Relaxed surfaces of Ti4Sc9N14 (P-1)

Miller indices refer to the conventional cell with roughly a = 6.2 Å, b = 7.0 Å, c = 8.2 Å, alpha = 115.0°, beta = 100.9°, gamma = 102.9°. A slab's termination, or an adsorbate's site, needn't be the most stable one. Unless it was free, the lattice is the bulk crystal's, which may come from another functional.

A (03-1) slab (70 N, 45 Sc and 20 Ti atoms), relaxed in r2SCAN:
135
Lattice="6.2478 0 0 0.0206 21.8222 0 0 0 24.0278" pbc="T T F"
N 3.221 15.505 7.459
N 3.146 0.052 7.614
Sc 1.551 1.578 7.643
N 6.151 3.053 7.627
Sc 1.528 4.754 7.616
N 6.052 6.022 7.643
Sc 4.669 7.808 7.577
N 3.296 9.618 7.635
Sc 1.538 10.865 7.618
N 3.122 18.708 7.637
Sc 4.699 20.319 7.644
N 6.209 0.049 7.696
N 3.183 3.061 7.661
N 3.256 6.035 7.657
N 6.195 12.502 7.728
N 3.218 12.569 7.684
Sc 1.561 14.055 7.663
N 6.228 15.565 7.664
Sc 1.61 17.124 7.703
Sc 4.683 17.121 7.666
N 0.032 18.732 7.709
Sc 1.571 20.288 7.676
Ti 4.683 1.638 7.772
Ti 4.643 4.714 7.799
N 6.097 9.556 7.774
Ti 4.67 10.945 7.838
Ti 4.582 14.096 7.832
N 4.713 1.541 9.657
N 4.686 7.859 9.737
Ti 0.02 9.321 9.747
N 1.507 1.547 9.819
N 1.54 4.716 9.824
N 4.642 4.694 9.801
Sc 3.048 6.312 9.78
Sc 6.244 6.303 9.763
Sc 3.062 9.358 9.76
N 1.475 10.923 9.772
N 4.689 10.945 9.793
Ti 0.014 12.528 9.793
N 1.401 13.895 9.805
N 4.756 13.956 9.758
Sc 6.254 15.637 9.826
N 4.826 17.338 9.808
Sc 3.126 18.687 9.813
Ti 6.249 18.695 9.803
N 1.506 20.318 9.835
N 4.757 20.332 9.8
Sc 3.125 0.04 9.864
Ti 6.224 0.018 9.859
Sc 3.095 3.129 9.889
Sc 6.218 3.13 9.885
Sc 3.079 12.536 9.852
N 1.45 17.306 9.856
N 1.476 7.887 9.984
N 6.248 9.343 11.845
N 0.085 21.736 11.917
Sc 1.516 1.61 12.014
N 0.092 3.347 12.023
Ti 1.515 4.734 12.046
Sc 4.627 4.717 12.026
N 0.016 6.324 12.025
Ti 1.452 7.874 12.023
Sc 4.65 7.857 12.04
N 3.051 9.371 12.017
Sc 1.495 10.919 12.037
Sc 4.683 10.914 12.028
N 6.197 12.501 11.965
Sc 1.558 14.122 11.991
Sc 4.618 14.127 12
N 6.25 15.67 12.011
Ti 1.6 17.167 12.005
Sc 4.651 17.185 11.988
N 0.033 18.747 11.976
N 3.037 18.717 12.003
Ti 1.537 20.307 11.982
Sc 4.673 20.324 12.001
N 2.96 21.694 12.005
N 2.967 3.305 12.11
N 3.019 6.295 12.051
N 3.103 12.541 12.063
N 3.053 15.699 12.182
N 1.576 17.154 14.044
Sc 3.062 0.089 14.143
Sc 6.184 0.09 14.139
N 1.525 1.672 14.208
Ti 3.056 3.201 14.169
Sc 6.154 3.179 14.164
N 1.546 4.723 14.193
N 4.543 4.709 14.228
Ti 3.051 6.346 14.225
Sc 6.174 6.355 14.215
N 1.602 7.735 14.171
N 4.475 7.703 14.22
Sc 3.046 9.404 14.202
N 1.652 11.146 14.223
Ti 3.039 12.513 14.235
Sc 6.222 12.506 14.176
N 4.611 14.097 14.235
Sc 6.252 18.73 14.247
N 1.513 20.325 14.204
N 4.658 20.347 14.227
N 4.545 11.085 14.27
N 1.577 14.118 14.256
Ti 3.032 15.72 14.281
Sc 6.238 15.683 14.267
N 4.615 17.182 14.291
Sc 3.057 18.739 14.265
N 4.567 1.679 14.371
Ti 4.719 10.945 16.196
Ti 4.63 14.096 16.19
Ti 4.657 20.327 16.229
Ti 4.597 1.581 16.256
N 3.071 3.17 16.331
N 3.021 6.309 16.319
Sc 1.442 7.918 16.325
N 3.106 12.539 16.3
N 6.082 12.473 16.343
N 3.204 15.485 16.253
N 3.129 0.166 16.401
N 6.097 0.158 16.367
Sc 1.481 1.641 16.385
N 6.134 3.167 16.414
Sc 4.602 4.723 16.383
Sc 1.481 4.754 16.352
N 6.178 6.333 16.391
Sc 4.617 7.92 16.361
N 3.072 9.476 16.363
Sc 1.492 10.986 16.365
Sc 1.515 14.177 16.41
N 6.005 15.423 16.392
N 3.248 19.02 16.385
N 6.045 19.007 16.37
Sc 1.525 20.288 16.412
Sc 4.631 17.233 16.451
N 6.079 9.536 16.568

A (2-12) slab (70 N, 45 Sc and 20 Ti atoms), relaxed in r2SCAN:
135
Lattice="11.2559 0 0 -4.3465 12.0691 0 0 0 24.0772" pbc="T T F"
N -1.282 4.777 7.46
Sc 6.88 0.769 7.618
Sc 2.62 1.608 7.616
Sc 0.803 4.262 7.648
Sc 1.691 8.631 7.613
Sc -2.54 9.456 7.628
N 2.432 10.672 7.634
N 9.124 0.326 7.716
N 4.827 1.513 7.67
N 0.379 2.056 7.655
Sc 9.518 2.531 7.711
N 7.326 2.981 7.67
N 3.116 3.822 7.693
Sc 7.823 5.112 7.673
N 5.601 5.535 7.738
Sc 3.461 5.982 7.682
N 1.219 6.406 7.651
N 8.28 7.26 7.653
Sc 6.043 7.737 7.651
N 3.913 8.164 7.652
N 6.453 9.926 7.655
N -2.484 11.642 7.67
Ti 5.176 3.378 7.836
N -0.484 8.78 7.808
Ti 4.314 10.334 7.795
Ti 6.888 11.982 7.827
Ti -0.885 6.732 7.853
Ti -0.445 9.009 9.717
N 4.33 10.324 9.693
N 6.975 0.763 9.814
Sc 4.753 1.172 9.797
N 2.62 1.685 9.791
Sc 0.404 2.146 9.836
N 5.176 3.422 9.785
Ti 2.983 3.818 9.833
N 1.07 4.195 9.789
N 7.566 5.151 9.837
Ti 5.642 5.559 9.825
N 3.476 5.929 9.845
Sc 1.276 6.364 9.835
N -0.843 6.943 9.791
Sc 8.238 7.227 9.84
N 6.021 7.653 9.82
N 1.676 8.577 9.803
N -2.531 9.412 9.809
Sc 2.132 10.702 9.821
Sc -2.139 11.556 9.801
N 6.848 11.994 9.799
Ti 9.059 0.366 9.922
N 9.479 2.348 9.889
Sc 7.412 2.976 9.851
Sc 3.868 8.139 9.881
Sc 6.468 9.826 9.889
N -0.044 11.072 10.017
N 3.055 3.85 11.846
N 9.128 0.5 11.962
Sc 6.942 0.727 12.03
N 4.728 1.167 12.036
N 0.39 2.084 12.038
Ti 9.52 2.522 12.01
Sc 0.859 4.216 12.039
Sc 7.816 5.078 12.021
N 5.555 5.512 11.992
N 1.328 6.347 12.039
Sc -0.877 6.784 12.007
N 8.246 7.264 12.041
Sc 6.033 7.704 12.047
Sc 1.731 8.557 12.034
N -0.469 8.998 12.023
N 6.707 9.783 12.021
Ti -0.028 11.074 12.001
Sc 6.897 11.943 12.043
Sc 2.596 1.647 12.07
N 7.42 2.919 12.086
Sc 5.158 3.353 12.057
Ti 3.455 5.909 12.067
N 3.846 7.931 12.115
Ti -2.6 9.426 12.076
N 1.921 10.717 12.057
N -2.159 11.502 12.054
N -1.336 4.581 12.231
N -2.583 9.429 14.06
Sc 9.106 0.292 14.196
Sc 4.737 1.204 14.238
Sc 0.443 2.067 14.242
N 9.498 2.503 14.232
N 5.409 3.28 14.24
Ti -1.264 4.613 14.244
Sc 5.562 5.455 14.226
N 3.496 6.083 14.188
Sc 1.315 6.285 14.242
Ti 3.916 8.065 14.155
Sc 2.16 10.674 14.188
N 6.953 0.778 14.258
N 2.561 1.489 14.286
Ti 7.332 2.872 14.252
N 0.649 4.236 14.288
N 7.798 5.009 14.292
N -0.902 6.746 14.287
Sc 8.222 7.259 14.28
N 5.999 7.668 14.264
N 1.78 8.506 14.278
Sc -0.489 8.944 14.277
Sc 6.496 9.798 14.257
N -0.097 11.088 14.268
N 6.952 11.923 14.274
N 4.298 10.176 14.384
Ti -2.183 11.492 14.36
Ti 2.604 1.699 16.225
Ti 7.798 5.053 16.241
Ti 1.74 8.518 16.25
N 7.374 2.896 16.34
Ti 4.314 10.167 16.283
N -2.144 11.72 16.269
N 9.062 0.267 16.425
Sc 6.931 0.694 16.426
N 4.695 1.171 16.424
N 0.5 2.025 16.426
Sc 9.513 2.449 16.395
Sc 5.152 3.319 16.405
Sc 0.915 4.169 16.429
N -1.397 4.609 16.384
N 5.649 5.45 16.408
Sc 3.456 5.9 16.366
N 1.34 6.375 16.422
N 8.148 6.918 16.408
N 3.851 8.105 16.361
N -0.144 8.858 16.407
N 6.196 9.828 16.443
N 2.176 10.575 16.422
Sc -0.088 11.044 16.449
Sc -0.901 6.823 16.461
Sc 6.094 7.662 16.46
Sc 6.937 11.869 16.464
N 3.001 3.654 16.617

A (20-3) slab (70 N, 45 Sc and 20 Ti atoms), relaxed in r2SCAN:
135
Lattice="6.9741 0 0 2.5831 19.4595 0 0 0 24.1975" pbc="T T F"
N 5.54 4.212 7.372
Sc 2.08 0.69 7.701
N 4.158 1.412 7.68
Sc 6.228 2.165 7.697
Sc 3.519 3.524 7.696
Sc 7.581 4.903 7.703
Sc 4.839 6.255 7.714
N 6.976 7.001 7.736
Sc 6.209 9.138 7.7
N 6.655 14.053 7.747
Sc 8.874 14.469 7.702
N 4.045 15.223 7.709
N 8.127 16.616 7.657
Sc 3.306 17.308 7.703
N 5.371 18.031 7.651
Sc 7.46 18.724 7.675
N 1.349 2.806 7.784
N 2.756 5.61 7.823
N 4.036 8.366 7.769
N 1.423 9.532 7.79
N 5.212 11.121 7.78
N 2.879 12.493 7.793
Ti 6.101 15.909 7.814
N 2.582 19.436 7.762
Ti 2.058 7.75 7.904
Ti 3.341 10.565 7.897
Ti 4.796 13.162 7.891
N 6.098 15.996 9.695
Ti 6.976 0.024 9.826
N 2.023 0.725 9.849
Sc 4.179 1.448 9.844
N 6.365 1.953 9.838
Ti 1.31 2.849 9.81
N 3.287 3.528 9.844
Ti 2.786 5.487 9.831
N 7.519 18.779 9.847
N 0.821 4.863 9.86
N 4.725 6.418 9.859
Sc 6.881 6.901 9.891
N 2.061 7.653 9.853
Ti 4.145 8.317 9.913
N 6.133 9.038 9.857
Sc 8.238 9.783 9.924
N 3.365 10.441 9.862
Sc 5.506 11.136 9.927
N 4.765 13.214 9.88
N 8.895 14.579 9.913
Sc 4.03 15.311 9.949
Sc 8.169 16.654 9.915
N 3.295 17.395 9.899
Sc 5.388 18.059 9.892
Sc 2.606 12.525 9.955
Sc 6.842 13.904 9.954
N 7.554 11.806 10.186
N 4.086 8.369 11.879
Ti 2.067 0.681 12.047
N 4.134 1.396 12.029
Sc 6.245 2.118 12.011
N 1.358 2.776 11.995
Sc 3.475 3.505 12.021
N 5.265 18.229 12.038
Sc 7.47 18.728 12.044
N 2.62 19.452 11.993
Sc 7.589 4.859 12.055
N 2.737 5.58 12.056
Sc 4.813 6.269 12.099
N 6.889 6.957 12.142
Sc 2.038 7.678 12.143
Ti 8.883 14.652 12.146
N 3.835 15.314 12.11
N 8.375 16.682 12.087
Ti 3.327 17.345 12.051
Sc 6.152 9.032 12.176
N 8.269 9.761 12.202
Sc 3.381 10.42 12.186
N 5.493 11.141 12.169
Ti 7.559 11.856 12.151
N 2.616 12.545 12.205
Sc 4.74 13.269 12.154
N 6.945 13.768 12.159
N 5.541 4.169 12.318
N 2.073 0.731 14.012
Sc 0.046 0.012 14.242
Sc 8.18 16.686 14.249
Sc 5.368 18.093 14.243
Sc 4.12 1.401 14.27
N 6.262 2.097 14.336
Sc 1.389 2.755 14.273
N 3.494 3.5 14.34
Ti 5.482 4.22 14.285
N 7.566 4.884 14.345
Sc 2.746 5.636 14.306
N 4.902 6.119 14.338
N 1.831 7.674 14.337
N 7.603 11.812 14.349
Sc 6.822 13.938 14.306
N 1.94 14.601 14.298
Sc 4.04 15.343 14.282
N 3.315 17.417 14.285
N 7.445 18.782 14.318
Ti 6.841 7.05 14.367
N 6.339 9.01 14.353
Ti 1.342 9.689 14.387
N 3.261 10.584 14.359
Sc 5.447 11.089 14.354
Ti 2.651 12.513 14.372
N 4.691 13.218 14.35
N 6.111 16.001 14.502
Ti 6.286 1.973 16.301
Ti 7.569 4.788 16.293
Ti 7.414 18.834 16.307
N 6.747 0.044 16.405
N 4.415 1.416 16.418
N 1.229 3.005 16.407
N 5.591 4.171 16.428
N 6.871 6.928 16.375
N 1.304 9.731 16.413
N 2.654 12.561 16.436
Ti 6.109 16.088 16.383
Sc 3.417 3.399 16.497
N 2.651 5.536 16.461
Sc 4.788 6.282 16.483
Sc 2.046 7.635 16.494
Sc 6.108 9.013 16.502
Sc 3.398 10.372 16.5
N 5.469 11.125 16.517
Sc 7.547 11.848 16.496
Sc 4.75 13.273 16.522
N 6.839 13.965 16.546
Sc 8.904 14.689 16.494
N 4.083 15.381 16.54
N 8.165 16.774 16.489
Sc 3.336 17.528 16.496
N 5.555 17.944 16.451
N 4.086 8.326 16.826

A (10-1) slab (28 N, 18 Sc and 8 Ti atoms), relaxed in r2SCAN:
54
Lattice="6.9741 0 0 2.0118 7.9528 0 0 0 25.3189" pbc="T T F"
N 2.421 0.969 7.486
Ti 4.101 1.664 7.848
N 6.079 2.229 7.884
Sc 1.275 2.629 7.983
N 3.493 3.386 8.299
Ti 5.584 4.014 8.599
N 7.568 4.659 8.613
Sc 2.738 5.292 8.863
N 4.841 5.918 9.007
Sc 6.926 6.592 9.215
Sc 2.106 0.018 9.328
N 2.015 7.231 9.512
N 4.184 0.768 9.669
Sc 6.271 1.364 9.922
N 1.349 2.032 10.168
N 5.55 3.466 10.394
Sc 3.465 2.754 10.479
Sc 7.604 4.014 10.812
N 2.737 4.751 10.987
Sc 4.821 5.403 11.18
N 6.94 6.086 11.318
Ti 2.049 6.781 11.466
N 4.041 7.431 11.73
Sc 4.165 0.155 11.887
N 6.38 0.633 12.016
Ti 1.357 1.414 12.226
N 3.261 2.091 12.459
N 7.806 3.487 12.86
Ti 2.736 4.164 13.093
N 4.687 4.945 13.303
Sc 6.903 5.423 13.432
N 2.064 6.1 13.589
Ti 4.056 6.75 13.853
N 6.139 7.446 14.001
Sc 6.246 0.175 14.139
N 1.356 0.828 14.332
Sc 3.463 1.564 14.507
Sc 7.603 2.825 14.84
N 5.517 2.112 14.925
N 2.744 3.547 15.151
Sc 4.796 4.214 15.397
N 6.883 4.81 15.65
N 4.09 6.3 15.807
Sc 1.987 5.56 15.991
Sc 6.153 6.939 16.104
N 8.238 7.614 16.312
Sc 1.355 0.286 16.456
N 3.499 0.919 16.706
Ti 5.483 1.565 16.72
N 0.6 2.193 17.02
Sc 2.818 2.949 17.336
N 4.988 3.35 17.434
Ti 6.966 3.914 17.471
N 1.672 4.609 17.832
